Relaxed structures: Pnma Pd3B(001) on Im-3m W(110)

1 cell of Pd3B(001) on 6 of W(110), with [100] along [1-1-1]; the film is strained by +1.7% and +0.0% in the plane and −0.6% along its normal. The learned potential PET-MAD placed the film on the substrate, for up to three pairs of terminations. DFT then relaxed up to 6 Å on each side of the interface, with the rest of the substrate held and the rest of the film rigid, and the same atoms of each slab alone.

The interface (10 B, 30 Pd and 36 W atoms), relaxed in r2SCAN+rVV10:
76
Lattice="-5.4713 0 0 0 -7.7376 0 0 0 38.4" pbc="T T F"
W -4.559 -6.445 7.499
W -1.823 -6.445 7.499
W -5.47 -3.866 7.499
W -2.735 -3.866 7.499
W -3.647 -1.287 7.499
W -0.911 -1.287 7.499
W -5.47 -7.736 9.65
W -2.734 -7.736 9.65
W -3.646 -5.157 9.65
W -0.911 -5.157 9.65
W -4.558 -2.578 9.65
W -1.823 -2.578 9.65
W -4.559 -6.448 11.878
W -1.824 -6.448 11.878
W -2.736 -3.869 11.878
W 0 -3.869 11.878
W -3.647 -1.29 11.878
W -0.912 -1.29 11.878
W -2.735 -7.734 14.109
W -3.646 -5.161 14.112
W -0.911 -5.161 14.112
W -4.557 -2.582 14.107
W -1.824 -2.577 14.107
W 0 0.001 14.115
W -2.719 -3.872 16.346
W -0.02 -3.888 16.331
W -3.632 -1.279 16.326
W -4.565 -6.457 16.37
W -1.814 -6.446 16.367
W -0.908 -1.296 16.353
W -4.534 -2.576 18.411
W -3.66 -5.159 18.515
W -2.713 -0.024 18.53
W -0.898 -5.169 18.648
W -1.803 -2.594 18.645
W -0.026 -0.008 18.646
B -0.101 -2.199 20.273
Pd -2.47 -6.189 20.68
Pd -3.933 -0.952 20.727
Pd -3.922 -3.715 20.756
Pd -5.201 -6.216 20.983
Pd -1.156 -3.744 21.173
Pd -1.282 -0.885 21.235
B -2.712 -2.412 21.957
B -1.405 -6.165 22.525
Pd -4.646 -2.284 23.013
Pd -3.076 -7.524 23.069
Pd -2.995 -4.772 23.081
Pd -0.307 -7.528 23.672
Pd -0.262 -4.787 23.655
Pd -1.868 -2.282 23.843
B -4.184 -6.145 24.274
B -5.403 -2.306 24.973
Pd -2.267 -6.168 25.356
Pd -3.825 -3.679 25.453
Pd -3.83 -0.914 25.452
Pd -1.076 -3.675 26.134
Pd -1.078 -0.922 26.133
Pd -5.03 -6.169 26.219
B -2.654 -2.299 26.631
B -1.467 -6.166 27.314
Pd -3.031 -7.544 27.82
Pd -3.029 -4.788 27.821
Pd -4.574 -2.3 27.765
Pd -0.285 -7.535 28.516
Pd -0.282 -4.801 28.518
Pd -1.82 -2.298 28.61
B -4.135 -6.169 29.102
B -5.338 -2.301 29.75
Pd -2.289 -6.167 30.142
Pd -3.809 -3.713 30.295
Pd -3.811 -0.886 30.292
B -2.473 -2.297 30.818
Pd -5.034 -6.168 30.917
Pd -1.029 -3.715 30.91
Pd -1.03 -0.882 30.907

The strained slab of Pnma Pd3B(001) alone (10 B and 30 Pd atoms), relaxed in r2SCAN+rVV10:
40
Lattice="-5.4713 0 0 0 -7.7376 0 0 0 24" pbc="T T F"
Pd -2.296 -6.174 6.892
Pd -3.768 -3.731 6.878
B -5.206 -2.305 6.947
Pd -3.768 -0.88 6.878
Pd -1.073 -3.719 7.504
Pd -1.074 -0.892 7.505
Pd -5.012 -6.174 7.656
B -2.624 -2.306 8.021
B -1.394 -6.175 8.698
Pd -4.566 -2.306 9.161
Pd -3.024 -7.544 9.277
Pd -3.024 -4.805 9.276
Pd -0.298 -7.553 9.961
Pd -0.298 -4.796 9.96
Pd -1.845 -2.306 10.012
B -4.192 -6.174 10.476
B -5.404 -2.306 11.128
Pd -2.274 -6.175 11.579
Pd -3.803 -3.675 11.646
Pd -3.804 -0.937 11.647
Pd -5.021 -6.176 12.436
Pd -1.067 -3.682 12.351
Pd -1.069 -0.93 12.351
B -2.645 -2.306 12.849
B -1.458 -6.173 13.532
Pd -3.022 -7.551 14.038
Pd -3.02 -4.795 14.039
Pd -4.565 -2.307 13.983
Pd -0.276 -7.542 14.733
Pd -0.273 -4.808 14.736
Pd -1.811 -2.305 14.827
B -4.126 -6.176 15.32
B -5.329 -2.308 15.968
Pd -2.28 -6.174 16.36
Pd -3.8 -3.72 16.512
Pd -3.802 -0.893 16.509
B -2.464 -2.304 17.035
Pd -5.024 -6.175 17.134
Pd -1.02 -3.722 17.127
Pd -1.021 -0.889 17.124
